Relaxed structures from a DFT study of interstitial Hf in Si (Fd-3m)

They can include metastable forms and reference structures, such as a clean host or a free molecule. Learned potentials proposed many of the starting structures, and made any amorphous part.

A periodic cell (HfSi256), relaxed in r2SCAN:
257
Lattice="-10.8885 10.8885 10.8885 10.8885 -10.8885 10.8885 10.8885 10.8885 -10.8885" pbc="T T T"
Si 8.299 10.878 -8.173
Si 6.918 9.418 -6.81
Si 6.804 14.969 -6.795
Si 8.208 8.124 -5.387
Si 6.784 6.789 -4.066
Si 12.25 6.807 -4.086
Si 9.542 9.548 -4.067
Si 6.803 12.262 -4.089
Si 4.095 15.006 -4.05
Si 5.444 2.717 -2.718
Si 10.888 2.723 -2.724
Si 2.721 5.443 -2.722
Si 8.166 5.438 -2.717
Si 13.609 5.445 -2.724
Si 5.436 8.173 -2.72
Si 10.894 8.166 -2.717
Si 2.721 10.885 -2.715
Si 8.158 10.897 -2.72
Si 5.447 13.613 -2.715
Si 2.72 16.353 -2.702
Si 4.084 1.358 -1.359
Si 9.527 1.366 -1.359
Si 1.362 4.081 -1.36
Si 6.802 4.081 -1.358
Si 12.248 4.085 -1.364
Si 17.673 4.1 -1.376
Si 4.078 6.807 -1.361
Si 9.526 6.807 -1.361
Si 14.966 6.806 -1.359
Si 6.802 9.53 -1.361
Si 4.084 12.248 -1.362
Si 1.363 14.969 -1.358
Si 5.445 -0.001 0.002
Si 10.886 0.008 0.007
Si 2.722 2.72 0
Si 8.165 2.724 0.003
Si 13.611 2.723 -0.008
Si 0.005 5.45 -0.001
Si 5.441 5.447 -0.002
Si 10.887 5.445 -0.002
Si 16.324 5.448 0.006
Si 2.72 8.168 0.001
Si 8.164 8.168 -0.002
Si -0.003 10.886 0.002
Si 5.443 10.889 0.001
Si 2.725 13.607 0
Si 0.004 16.328 0.001
Si 17.801 1.362 1.256
Si -1.328 20.386 1.332
Si 4.085 -1.356 1.366
Si 9.527 -1.359 1.363
Si 1.363 1.359 1.36
Si 6.805 1.36 1.361
Si 12.254 1.374 1.362
Si -1.346 4.1 1.381
Si 4.083 4.084 1.36
Si 9.524 4.089 1.36
Si 14.96 4.08 1.361
Si 1.363 6.809 1.364
Si 6.802 6.807 1.359
Si 12.243 6.809 1.36
Si -1.363 9.526 1.363
Si 4.084 9.527 1.361
Si 9.525 9.53 1.359
Si 1.365 12.243 1.36
Si 6.805 12.248 1.361
Si -1.351 14.958 1.359
Si 4.089 14.967 1.36
Si 1.374 17.683 1.359
Si 5.445 -2.72 2.721
Si 10.884 -2.716 2.729
Si 2.725 0.003 2.725
Si 8.165 0.001 2.723
Hf 16.322 0.01 2.733
Si 0.015 2.728 2.727
Si 5.444 2.72 2.719
Si 10.881 2.725 2.719
Si -2.728 5.448 2.73
Si 2.727 5.449 2.722
Si 8.163 5.448 2.719
Si 13.608 5.451 2.719
Si -0.002 8.165 2.724
Si 5.445 8.168 2.721
Si 10.884 8.17 2.719
Si 2.724 10.886 2.722
Si 8.164 10.888 2.721
Si 0.006 13.602 2.72
Si 5.447 13.609 2.722
Si -2.711 16.317 2.714
Si 2.73 16.326 2.72
Si 0.015 19.043 2.715
Si 13.591 0.05 2.77
Si 16.283 2.746 2.772
Si 4.084 -4.081 4.079
Si 9.527 -4.082 4.088
Si 1.362 -1.362 4.08
Si 6.805 -1.362 4.082
Si 12.254 -1.36 4.092
Si -1.333 1.378 4.098
Si 4.084 1.364 4.085
Si 9.527 1.36 4.081
Si 1.371 4.091 4.086
Si 6.806 4.079 4.077
Si 12.216 4.116 4.072
Si -1.363 6.806 4.088
Si 4.086 6.807 4.082
Si 9.514 6.818 4.079
Si -4.083 9.527 4.082
Si 1.361 9.527 4.083
Si 6.8 9.532 4.081
Si -1.363 12.248 4.08
Si 9.525 12.246 4.082
Si 4.08 12.252 4.082
Si 1.361 14.971 4.078
Si -1.353 17.685 4.07
Si 14.83 1.509 4.22
Si 5.444 -5.44 5.439
Si 10.888 -5.446 5.445
Si 2.722 -2.721 5.442
Si 8.164 -2.72 5.446
Si 13.612 -2.728 5.441
Si 0.014 0.005 5.449
Si 5.444 -0.003 5.442
Si 10.881 -0.004 5.445
Si -2.716 2.722 5.442
Si 2.725 2.725 5.447
Si 8.166 2.719 5.441
Si 0.001 5.445 5.445
Si 5.446 5.438 5.436
Si -5.441 5.452 5.446
Si 10.868 5.464 5.446
Si -2.725 8.168 5.446
Si 2.724 8.167 5.444
Si 8.159 8.173 5.441
Si -5.442 10.888 5.442
Si -0.004 10.888 5.439
Si 5.441 10.892 5.442
Si -2.723 13.61 5.442
Si 2.719 13.614 5.441
Si 8.165 13.608 5.444
Si -5.45 16.318 5.449
Si 0.002 16.33 5.443
Si 16.284 0.052 5.46
Si 13.508 2.821 5.547
Si 6.802 -4.08 6.803
Si 12.249 -4.085 6.804
Si 4.083 -1.362 6.805
Si 9.524 -1.363 6.81
Si 14.962 -1.359 6.799
Si 12.214 1.347 6.841
Si 1.371 1.363 6.813
Si 6.806 1.355 6.801
Si -1.36 4.084 6.805
Si 4.088 4.082 6.805
Si 9.523 4.081 6.802
Si -4.083 6.809 6.811
Si 1.363 6.807 6.804
Si 6.807 6.795 6.792
Si 12.251 6.809 6.803
Si -6.8 9.526 6.801
Si -1.365 9.53 6.803
Si 4.086 9.527 6.804
Si 9.537 9.525 6.792
Si -4.082 12.249 6.806
Si 6.805 12.247 6.804
Si 1.353 12.252 6.796
Si -6.808 14.961 6.813
Si -1.363 14.971 6.803
Si 4.08 14.979 6.795
Si 8.166 -5.439 8.161
Si 5.442 -2.723 8.168
Si 10.888 -2.725 8.166
Si 2.727 0 8.17
Si 8.163 -0.003 8.169
Si 0.001 2.723 8.166
Si 5.446 2.713 8.16
Si 10.867 2.724 8.187
Si -2.72 5.445 8.167
Si 2.722 5.441 8.164
Si 8.165 5.439 8.161
Si -5.442 8.17 8.17
Si -0.006 8.166 8.161
Si 5.451 8.155 8.151
Si 10.893 8.167 8.162
Si -8.158 10.886 8.16
Si -2.721 10.891 8.169
Si 2.717 10.894 8.152
Si 8.177 10.881 8.151
Si 5.439 13.616 8.152
Si 9.526 -4.083 9.528
Si 1.363 -1.358 9.531
Si 6.803 -1.363 9.529
Si 12.245 -1.363 9.53
Si -1.364 1.366 9.527
Si 4.086 1.36 9.529
Si 9.514 1.357 9.54
Si -4.082 4.089 9.53
Si 1.363 4.082 9.529
Si 6.807 4.07 9.517
Si -6.802 6.818 9.54
Si -1.362 6.806 9.528
Si 4.096 6.797 9.519
Si 9.538 6.794 9.517
Si -9.515 9.525 9.518
Si -4.082 9.53 9.529
Si 1.344 9.548 9.512
Si 6.834 9.497 9.494
Si 9.535 12.235 9.519
Si 4.067 12.266 9.5
Si 8.209 -8.111 10.846
Si 2.664 8.122 10.846
Si 5.45 10.876 10.757
Si 2.719 -2.721 10.891
Si 8.165 -2.724 10.889
Si -0.003 0.002 10.886
Si 5.445 -0.002 10.89
Si -2.725 2.724 10.89
Si 2.724 2.721 10.889
Si 8.159 2.718 10.895
Si -5.442 5.448 10.892
Si -0.007 5.437 10.888
Si 5.451 5.429 10.877
Si 8.183 8.149 10.871
Si -8.163 8.173 10.895
Si -2.721 8.168 10.89
Si -10.874 10.881 10.877
Si 4.082 9.418 12.14
Si 4.084 -1.361 12.249
Si 1.36 1.361 12.248
Si 4.086 4.081 12.249
Si 6.834 6.772 12.22
Si 6.803 -4.083 12.252
Si 6.8 1.359 12.255
Si -1.366 4.08 12.252
Si -4.082 6.807 12.252
Si 1.342 6.788 12.27
Si 5.443 -2.721 13.611
Si 2.723 0 13.607
Si 8.165 -0.001 13.61
Si -0.005 2.717 13.61
Si 5.44 2.719 13.614
Si -2.721 5.446 13.613
Si 2.716 5.429 13.615
Si 5.453 8.036 13.602
Si 4.084 -4.084 14.97
Si 1.365 -1.362 14.966
Si 4.08 1.359 14.974
Si -4.083 4.083 14.971
Si 1.353 4.073 14.974
Si 6.805 4.081 14.968
Si 4.067 6.777 14.986
Si 2.725 -2.722 16.329
Si 0.006 -0.002 16.324
Si 2.718 2.718 16.336
Si 1.361 1.355 17.693
Si -1.363 4.081 17.693
Si 0.002 2.721 19.053

A periodic cell (HfSi256), relaxed in HSE06:
257
Lattice="-10.8781 10.8781 10.8781 10.8781 -10.8781 10.8781 10.8781 10.8781 -10.8781" pbc="T T T"
Si 8.293 10.868 -8.166
Si 6.911 9.405 -6.803
Si 6.796 14.954 -6.788
Si 8.202 8.114 -5.38
Si 4.076 4.069 -4.071
Si 14.954 4.088 -4.09
Si 6.778 6.782 -4.061
Si 12.237 6.8 -4.082
Si 9.533 9.539 -4.062
Si 6.795 12.249 -4.086
Si 4.09 14.993 -4.044
Si 5.439 2.714 -2.715
Si 10.877 2.721 -2.72
Si 2.717 5.438 -2.72
Si 8.158 5.432 -2.713
Si 13.595 5.44 -2.721
Si 5.43 8.166 -2.718
Si 10.884 8.159 -2.714
Si 2.718 10.875 -2.713
Si 8.15 10.887 -2.718
Si 5.441 13.599 -2.713
Si 2.716 16.339 -2.698
Si 4.08 1.356 -1.357
Si 9.518 1.365 -1.357
Si 1.36 4.077 -1.359
Si 6.795 4.076 -1.356
Si 12.237 4.079 -1.36
Si 17.656 4.096 -1.375
Si 4.074 6.801 -1.36
Si 9.516 6.8 -1.36
Si 14.952 6.799 -1.358
Si 6.796 9.521 -1.36
Si 4.079 12.237 -1.36
Si 1.361 14.956 -1.356
Si 5.44 -0.001 0.002
Si 10.876 0.009 0.008
Si 2.719 2.718 0
Si 8.157 2.721 0.003
Si 13.599 2.719 -0.004
Si 0.005 5.445 0
Si 5.436 5.441 -0.002
Si 10.877 5.44 -0.002
Si 16.308 5.442 0.007
Si 2.717 8.161 0.001
Si 8.156 8.16 -0.002
Si -0.004 10.875 0.003
Si 5.438 10.879 0.001
Si 2.722 13.595 0
Si 0.004 16.313 0.002
Si 17.786 1.359 1.25
Si -1.327 20.366 1.33
Si 4.08 -1.355 1.365
Si 9.518 -1.357 1.362
Si 1.361 1.358 1.359
Si 6.798 1.359 1.36
Si 12.243 1.371 1.363
Si -1.345 4.097 1.38
Si 4.079 4.08 1.359
Si 9.515 4.085 1.359
Si 14.946 4.076 1.362
Si 1.362 6.802 1.363
Si 6.796 6.801 1.358
Si 12.231 6.802 1.359
Si -1.362 9.516 1.362
Si 4.079 9.518 1.359
Si 9.516 9.521 1.358
Si 1.363 12.232 1.359
Si 6.798 12.237 1.359
Si -1.35 14.944 1.359
Si 4.085 14.953 1.359
Si 1.372 17.667 1.359
Si 5.44 -2.718 2.719
Si 10.875 -2.712 2.728
Si 2.721 0.003 2.723
Si 8.157 0.001 2.72
Hf 16.309 0.008 2.727
Si 0.014 2.726 2.725
Si 5.438 2.718 2.717
Si 10.87 2.721 2.717
Si -2.727 5.442 2.728
Si 2.724 5.444 2.719
Si 8.155 5.443 2.717
Si 13.595 5.446 2.717
Si -0.003 8.157 2.722
Si 5.439 8.161 2.718
Si 10.874 8.162 2.717
Si 2.721 10.875 2.72
Si 8.156 10.877 2.718
Si 0.006 13.589 2.718
Si 5.441 13.596 2.72
Si -2.709 16.302 2.712
Si 2.727 16.311 2.718
Si 0.014 19.025 2.713
Si 13.582 0.052 2.771
Si 16.264 2.739 2.772
Si 4.08 -4.077 4.076
Si 9.518 -4.077 4.084
Si 1.36 -1.36 4.077
Si 6.798 -1.36 4.079
Si 12.243 -1.357 4.089
Si -1.333 1.377 4.096
Si 4.08 1.362 4.082
Si 9.518 1.359 4.078
Si 1.369 4.088 4.082
Si 6.799 4.075 4.073
Si 12.202 4.114 4.068
Si -1.362 6.799 4.084
Si 4.082 6.801 4.078
Si 9.504 6.812 4.075
Si -4.08 9.518 4.079
Si 1.359 9.518 4.079
Si 6.793 9.524 4.077
Si -1.363 12.237 4.076
Si 4.076 12.24 4.078
Si 9.515 12.234 4.078
Si 1.36 14.957 4.074
Si -1.353 17.669 4.066
Si 14.811 1.51 4.223
Si 5.438 -5.435 5.434
Si 10.877 -5.44 5.44
Si 2.719 -2.719 5.437
Si 8.157 -2.717 5.441
Si 13.599 -2.723 5.437
Si 0.014 0.006 5.445
Si 5.438 -0.003 5.437
Si 10.871 -0.003 5.44
Si -2.716 2.719 5.437
Si 2.722 2.722 5.442
Si 8.158 2.717 5.436
Si -5.437 5.446 5.441
Si 0 5.44 5.441
Si 5.44 5.433 5.43
Si 10.856 5.46 5.441
Si -2.723 8.16 5.441
Si 2.721 8.159 5.439
Si 8.15 8.166 5.436
Si -5.437 10.878 5.437
Si -0.005 10.878 5.434
Si 5.435 10.881 5.437
Si -2.721 13.597 5.437
Si 2.716 13.6 5.436
Si 8.157 13.596 5.439
Si -5.445 16.302 5.445
Si 0.002 16.315 5.438
Si 16.265 0.052 5.452
Si 13.491 2.824 5.546
Si 6.795 -4.076 6.796
Si 12.238 -4.08 6.798
Si 4.079 -1.361 6.799
Si 9.515 -1.361 6.804
Si 14.947 -1.356 6.793
Si 12.201 1.347 6.835
Si 1.369 1.362 6.807
Si 6.799 1.354 6.794
Si -1.36 4.079 6.798
Si 4.084 4.078 6.798
Si 9.514 4.077 6.797
Si -4.08 6.802 6.805
Si 1.361 6.8 6.799
Si 6.799 6.788 6.786
Si 12.239 6.803 6.797
Si -6.794 9.517 6.795
Si -1.364 9.521 6.796
Si 4.081 9.518 6.798
Si 9.528 9.517 6.786
Si -4.079 12.238 6.799
Si 1.351 12.24 6.789
Si 6.798 12.236 6.797
Si -1.362 14.957 6.797
Si 5.445 8.147 8.143
Si 2.713 10.884 8.144
Si 8.169 10.871 8.143
Si 5.433 13.604 8.144
Si 8.158 -5.434 8.153
Si 5.436 -2.721 8.161
Si 10.877 -2.722 8.159
Si 2.724 0 8.163
Si 8.155 -0.003 8.162
Si 0 2.721 8.159
Si 5.44 2.711 8.152
Si 10.856 2.722 8.18
Si -2.718 5.44 8.159
Si 2.72 5.437 8.156
Si 8.156 5.434 8.154
Si -5.437 8.162 8.162
Si -0.006 8.159 8.153
Si 10.882 8.16 8.154
Si -8.151 10.876 8.152
Si -2.718 10.881 8.161
Si 9.517 -4.079 9.519
Si 1.362 -1.357 9.522
Si 6.796 -1.362 9.52
Si 12.232 -1.361 9.521
Si -1.363 1.365 9.518
Si 4.082 1.359 9.521
Si 9.504 1.356 9.532
Si -4.079 4.085 9.521
Si 1.361 4.079 9.519
Si 6.799 4.066 9.508
Si -6.796 6.813 9.532
Si -1.36 6.8 9.52
Si 4.092 6.79 9.51
Si 9.528 6.788 9.508
Si -9.506 9.517 9.508
Si -4.078 9.521 9.52
Si 1.342 9.539 9.503
Si 6.828 9.488 9.485
Si 9.526 12.224 9.51
Si 4.062 12.255 9.49
Si 5.446 10.868 10.743
Si 8.202 -8.101 10.834
Si 2.66 8.114 10.834
Si 2.717 -2.718 10.881
Si 8.157 -2.721 10.879
Si -0.003 0.002 10.876
Si 5.439 -0.001 10.88
Si -2.723 2.721 10.879
Si 2.72 2.719 10.879
Si 8.151 2.716 10.886
Si -5.437 5.442 10.881
Si -0.007 5.432 10.878
Si 5.446 5.424 10.867
Si 8.174 8.142 10.862
Si -8.156 8.166 10.886
Si -2.719 8.16 10.88
Si -10.864 10.871 10.867
Si 4.082 9.406 12.125
Si 6.796 -4.079 12.24
Si 4.079 -1.36 12.238
Si 1.358 1.359 12.237
Si 6.793 1.358 12.243
Si -1.365 4.076 12.241
Si 4.081 4.078 12.237
Si -4.078 6.801 12.24
Si 6.828 6.765 12.208
Si 1.341 6.782 12.258
Si 5.438 -2.719 13.598
Si 2.72 0 13.595
Si 8.156 -0.001 13.597
Si -0.005 2.714 13.597
Si 5.435 2.717 13.601
Si -2.718 5.441 13.6
Si 2.713 5.424 13.603
Si 5.448 8.025 13.589
Si 4.079 -4.079 14.957
Si 1.363 -1.361 14.951
Si 4.076 1.358 14.96
Si -4.079 4.08 14.957
Si 1.351 4.069 14.96
Si 6.799 4.078 14.955
Si 4.062 6.771 14.974
Si 2.721 -2.719 16.315
Si 0.005 -0.002 16.309
Si 2.716 2.716 16.32
Si 1.36 1.354 17.676
Si -1.362 4.077 17.676
Si 0.002 2.718 19.035

A periodic cell (HfSi256, net moment 2 μB), relaxed in HSE06:
257
Lattice="-10.8781 10.8781 10.8781 10.8781 -10.8781 10.8781 10.8781 10.8781 -10.8781" pbc="T T T"
Si 9.508 6.792 -6.788
Si 6.792 9.508 -6.788
Si 5.437 5.438 -5.438
Si 13.656 8.091 -5.372
Si 8.156 8.156 -5.437
Si 10.872 10.872 -5.397
Si 8.091 13.656 -5.372
Si 9.515 4.074 -4.075
Si 6.797 6.797 -4.077
Si 12.219 6.775 -4.055
Si 4.074 9.515 -4.075
Si 9.508 9.508 -4.072
Si 6.774 12.219 -4.055
Si 10.877 2.717 -2.717
Si 16.315 2.72 -2.722
Si 8.157 5.438 -2.718
Si 13.598 5.427 -2.708
Si 5.437 8.157 -2.718
Si 10.872 8.158 -2.71
Si 2.717 10.877 -2.717
Si 8.158 10.872 -2.71
Si 5.427 13.598 -2.708
Si 2.72 16.315 -2.722
Si 9.518 1.358 -1.359
Si 14.954 1.362 -1.362
Si 6.799 4.077 -1.358
Si 12.235 4.072 -1.352
Si 4.077 6.8 -1.358
Si 9.515 6.794 -1.355
Si 1.358 9.518 -1.359
Si 6.794 9.515 -1.355
Si 4.072 12.235 -1.352
Si 1.362 14.954 -1.362
Si 2.77 2.771 -0.051
Si 10.878 0.001 0.002
Si 16.311 0.006 0.001
Si 8.159 2.718 0.001
Si 13.596 2.716 0.003
Si 5.444 5.444 0
Si 10.877 5.437 0.002
Si 2.718 8.159 0.001
Si 8.157 8.158 0.002
Si 0.001 10.878 0.002
Si 5.437 10.877 0.002
Si 10.876 10.876 0.001
Si 2.716 13.597 0.003
Si 0.006 16.312 0.001
Si 1.434 1.435 1.285
Si 9.519 -1.359 1.36
Si 14.957 -1.358 1.361
Si 6.8 1.359 1.361
Si 12.237 1.357 1.362
Si 17.676 1.367 1.353
Si 4.094 4.094 1.378
Si 9.518 4.078 1.362
Si 14.954 4.082 1.358
Si 1.358 6.8 1.361
Si 6.801 6.801 1.364
Si 12.236 6.8 1.359
Si -1.359 9.519 1.36
Si 4.078 9.518 1.362
Si 9.517 9.518 1.36
Si 1.357 12.238 1.362
Si 6.8 12.236 1.359
Si -1.359 14.957 1.361
Si 4.082 14.954 1.358
Si 1.366 17.677 1.353
Si 10.878 -2.718 2.719
Si 16.308 -2.72 2.726
Hf 0.008 0.009 2.711
Si 2.824 -0.02 2.739
Si 8.16 0 2.72
Si 13.596 -0.002 2.721
Si 18.995 -0.006 2.726
Si 5.451 2.725 2.726
Si 10.878 2.718 2.719
Si 16.311 2.718 2.713
Si -0.02 2.825 2.739
Si 8.163 5.443 2.721
Si 13.596 5.44 2.717
Si 2.725 5.452 2.726
Si 0 8.161 2.72
Si 5.442 8.164 2.721
Si 10.879 8.16 2.719
Si -2.718 10.879 2.718
Si 2.717 10.878 2.719
Si 8.16 10.879 2.719
Si -0.002 13.596 2.721
Si 5.44 13.596 2.717
Si -2.721 16.308 2.726
Si 2.718 16.312 2.713
Si -0.006 18.995 2.726
Si 9.518 -4.077 4.076
Si 14.952 -4.084 4.082
Si 6.799 -1.358 4.078
Si 12.237 -1.361 4.08
Si 4.1 1.378 4.098
Si 9.519 1.359 4.078
Si 14.957 1.359 4.078
Si 1.377 4.101 4.098
Si 6.808 4.086 4.083
Si 12.239 4.076 4.075
Si -1.359 6.799 4.078
Si 4.086 6.808 4.083
Si 9.522 6.802 4.08
Si -4.077 9.518 4.076
Si 1.359 9.519 4.078
Si 6.801 9.522 4.08
Si -1.361 12.237 4.08
Si 4.076 12.239 4.075
Si -4.084 14.952 4.082
Si 1.358 14.957 4.078
Si 1.486 -1.435 4.155
Si -1.435 1.487 4.155
Si 10.876 -5.435 5.434
Si 8.158 -2.717 5.437
Si 13.595 -2.721 5.44
Si 5.451 0.006 5.444
Si 10.878 0.001 5.437
Si 16.308 -0.006 5.44
Si 2.725 2.725 5.443
Si 8.161 2.718 5.439
Si 13.598 2.718 5.437
Si 5.441 5.441 5.44
Si 10.88 5.434 5.433
Si 0.006 5.451 5.445
Si -2.718 8.158 5.437
Si 2.718 8.162 5.439
Si 8.16 8.161 5.439
Si -5.436 10.876 5.434
Si 0.001 10.879 5.437
Si 5.434 10.88 5.433
Si -2.721 13.595 5.44
Si 2.718 13.598 5.437
Si -0.007 16.308 5.44
Si 6.8 -4.077 6.797
Si 12.233 -4.077 6.796
Si 9.518 -1.356 6.796
Si 4.097 -1.344 6.816
Si 1.366 1.367 6.799
Si 6.808 1.361 6.807
Si 12.238 1.358 6.798
Si -1.345 4.097 6.816
Si 4.082 4.082 6.802
Si 9.522 4.074 6.794
Si 14.956 4.078 6.797
Si -4.078 6.8 6.797
Si 1.361 6.808 6.807
Si 6.8 6.801 6.798
Si 12.239 6.791 6.79
Si -1.357 9.518 6.796
Si 4.074 9.522 6.794
Si 9.519 9.52 6.799
Si -4.077 12.234 6.796
Si 1.358 12.239 6.798
Si 6.79 12.24 6.79
Si 4.077 14.956 6.797
Si 10.884 8.153 8.146
Si 8.153 10.885 8.146
Si 8.158 -5.437 8.157
Si 13.597 -5.434 8.153
Si 5.447 -2.719 8.167
Si 10.876 -2.715 8.155
Si 2.718 0.006 8.164
Si 8.164 0.002 8.163
Si 0.006 2.719 8.164
Si 5.441 2.72 8.16
Si 10.88 2.718 8.157
Si -2.72 5.447 8.167
Si 2.72 5.441 8.16
Si 8.158 5.431 8.15
Si -5.438 8.158 8.157
Si 0.002 8.164 8.163
Si 5.431 8.159 8.151
Si -2.715 10.876 8.155
Si 2.717 10.881 8.157
Si -5.434 13.598 8.153
Si 6.795 -6.796 9.515
Si 12.22 -6.784 9.503
Si 4.077 -4.078 9.52
Si 9.515 -4.07 9.512
Si 1.358 -1.358 9.519
Si 6.803 -1.356 9.523
Si -1.359 1.359 9.519
Si 4.081 1.362 9.521
Si 9.522 1.361 9.521
Si -4.078 4.078 9.52
Si 1.362 4.082 9.522
Si 6.8 4.078 9.52
Si -6.796 6.796 9.516
Si -1.356 6.803 9.523
Si 4.078 6.8 9.52
Si 9.534 6.781 9.501
Si -4.07 9.515 9.512
Si 1.361 9.522 9.521
Si 6.781 9.534 9.501
Si -6.784 12.22 9.503
Si 8.091 8.091 10.82
Si 10.858 10.859 10.773
Si 8.155 -8.153 10.872
Si 5.437 -5.437 10.877
Si 10.871 -5.426 10.872
Si 2.718 -2.718 10.878
Si 8.158 -2.717 10.88
Si 5.44 0.002 10.88
Si -2.718 2.718 10.878
Si 2.716 2.716 10.879
Si 8.16 2.72 10.88
Si -5.437 5.437 10.877
Si 0.002 5.44 10.88
Si 5.427 5.427 10.878
Si -8.153 8.155 10.872
Si -2.717 8.159 10.88
Si 2.72 8.16 10.88
Si -5.427 10.871 10.873
Si 9.443 9.443 12.111
Si 9.499 -6.777 12.22
Si 6.79 -4.07 12.236
Si 4.076 -1.356 12.237
Si 1.357 1.357 12.238
Si 6.8 1.361 12.24
Si -1.356 4.076 12.237
Si 4.072 4.072 12.241
Si -4.071 6.791 12.236
Si 1.36 6.8 12.24
Si -6.778 9.5 12.22
Si 6.774 6.775 12.257
Si 8.153 -5.427 13.591
Si 5.434 -2.714 13.596
Si 2.717 0.001 13.597
Si 0.001 2.718 13.597
Si 5.437 2.717 13.599
Si -2.714 5.434 13.596
Si 2.717 5.437 13.599
Si -5.427 8.153 13.591
Si 6.781 -6.781 14.942
Si -6.782 6.781 14.942
Si 4.074 -4.075 14.953
Si 1.359 -1.359 14.956
Si -1.359 1.359 14.956
Si 4.078 1.358 14.957
Si -4.075 4.074 14.953
Si 1.358 4.078 14.957
Si 5.431 -5.431 16.317
Si 2.718 -2.72 16.314
Si 0 0 16.315
Si -2.72 2.718 16.314
Si 2.718 2.718 16.317
Si -5.431 5.431 16.317
Si 4.086 -1.363 17.668
Si 1.358 1.359 17.676
Si -1.363 4.086 17.668
Si 4.077 4.077 17.676
Si 2.725 -0.007 19.024
Si -0.007 2.725 19.024
Si 1.377 -1.379 20.375
Si -1.379 1.378 20.375
